Computed properties of Sr2CdH6 (I4/mmm)

Sr2CdH6 was built from Ba2CdH6 (I4/mmm; itself a constructed crystal) by replacing Ba by Sr.

VASP relaxed the cell in r2SCAN, with PBE PAW potentials (H, Sr_sv, Cd), a 520 eV cutoff, Gaussian smearing of 0.1 eV. That geometry also served for the hybrid HSE06 (VASP). A copy was also relaxed with PBEsol (GPAW) and the machine-learned potential SevenNet-l3i5.

Computing times, on virtual CPUs of a shared Intel Xeon server
Method | k-points | One run
r2SCAN (VASP) | 8×8×8 | not given
r2SCAN (GPAW) | 8×8×8 | 3.4 min on 8 CPUs
PBEsol (GPAW) | 8×8×8 | 1.9 min on 2 CPUs
SCAN+rVV10 (VASP) | 8×8×8 | not given
MS2 (VASP) | 8×8×8 | not given
HSE06 (VASP) | 8×8×8 | not given
TPSSh (VASP) | 4×4×4 | not given
SevenNet-l3i5 | n/a | under 1 s on 1 CPU
One run is the wall time to compute the 9-atom cell from scratch, at fixed geometry with those k-points, plus any analysis of its bands, orbitals and charges, which differs between methods. HSE06 (VASP) takes its exact exchange from every second k-point along each axis. Semilocal runs correct the energies, forces and stresses of TPSSh (VASP) for a coarse k-mesh, and a single run's time leaves them out.

A machine-learned potential finds that this structure, once disturbed, distorts and gains at least 30 meV per atom.

The crystal is tetragonal, I4/mmm (No. 139), with a = 4.090 Å, c = 13.927 Å. Its sites are H 4c (0, 1/2, 0), 4d (0, 1/2, 1/4), 4e (0, 0, 0.1346); Cd 2a (0, 0, 0); Sr 4e (0, 0, 0.3449). Cd has 6 H at 1.87 to 2.04 Å.

Property | Method and value
Band gap (eV) | r2SCAN gives 1.10, HSE06 gives 1.54, PBEsol gives 0.38
Formation energy (eV/atom) | r2SCAN gives −0.380, PBEsol gives −0.351, SevenNet-l3i5 gives −0.278
Volume per atom (Å³) | r2SCAN gives 12.94, PBEsol gives 12.34, SevenNet-l3i5 gives 13.21
Bulk modulus (GPa) | SevenNet-l3i5 gives 37
Harmonic-mean electron mass (m_e) | r2SCAN gives 0.447, PBEsol gives 0.422
Harmonic-mean hole mass (m_e) | r2SCAN gives 0.32, PBEsol gives 0.25
Highest TO phonon at Γ (cm⁻¹) | SevenNet-l3i5 gives 1150

In r2SCAN the gap is indirect; the valence edge is mainly H s and Cd d; the conduction edge is mainly Cd s and Sr d.

At 0 K, local-orbital WC in the program SIESTA finds no imaginary vibration at the zone centre, though SevenNet-l3i5 finds it unstable, with imaginary vibration in a supercell of 36 atoms (down to 381i cm⁻¹).